Relaxed structures: YMnSiN

Films of YMnSiN with (100) faces were cut to different thicknesses. Each has the bulk's composition, and bare surfaces. Indices refer to the conventional cell of the ordered crystal (P4/nmm). The in-plane lattice was held at the bulk's, and all atoms relaxed.

The (100) surface of YMnSiN (P4/nmm), 3.6 Å film, spin-polarized, relaxed in PBEsol:
8
Lattice="3.6048 0 0 0 8.3974 0 0 0 14.8023" pbc="T T F"
Si 1.802 6.887 6.219
N 1.802 5.17 6.653
Y 1.802 2.887 6.828
Mn 0 8.332 6.752
Y 0 5.51 7.974
Mn 1.802 0.066 8.051
N 0 3.227 8.149
Si 0 1.51 8.583

The (100) surface of YMnSiN (P4/nmm), 5.4 Å film, spin-polarized, relaxed in PBEsol:
12
Lattice="3.6048 0 0 0 8.3974 0 0 0 16.6045" pbc="T T F"
Si 1.802 6.889 6.368
Mn 0 8.378 6.473
Y 1.802 3.041 6.682
N 1.802 5.187 6.683
Si 0 1.403 8.302
N 0 3.197 8.302
Y 0 5.545 8.302
Mn 1.802 8.391 8.302
Y 1.802 3.041 9.923
N 1.802 5.187 9.921
Mn 0 8.378 10.131
Si 1.802 6.889 10.237

The (100) surface of YMnSiN (P4/nmm), 7.2 Å film, spin-polarized, relaxed in PBEsol:
16
Lattice="3.6048 0 0 0 8.3974 0 0 0 18.4068" pbc="T T F"
Si 1.802 6.839 6.291
Mn 0 8.35 6.426
N 1.802 5.147 6.731
Y 1.802 2.964 6.791
Mn 1.802 8.373 8.149
Y 0 5.51 8.19
N 0 3.142 8.273
Si 0 1.339 8.37
Si 1.802 7.059 10.037
N 1.802 5.255 10.134
Y 1.802 2.888 10.216
Mn 0 0.024 10.258
Y 0 5.434 11.616
N 0 3.25 11.676
Mn 1.802 0.048 11.98
Si 0 1.558 12.116
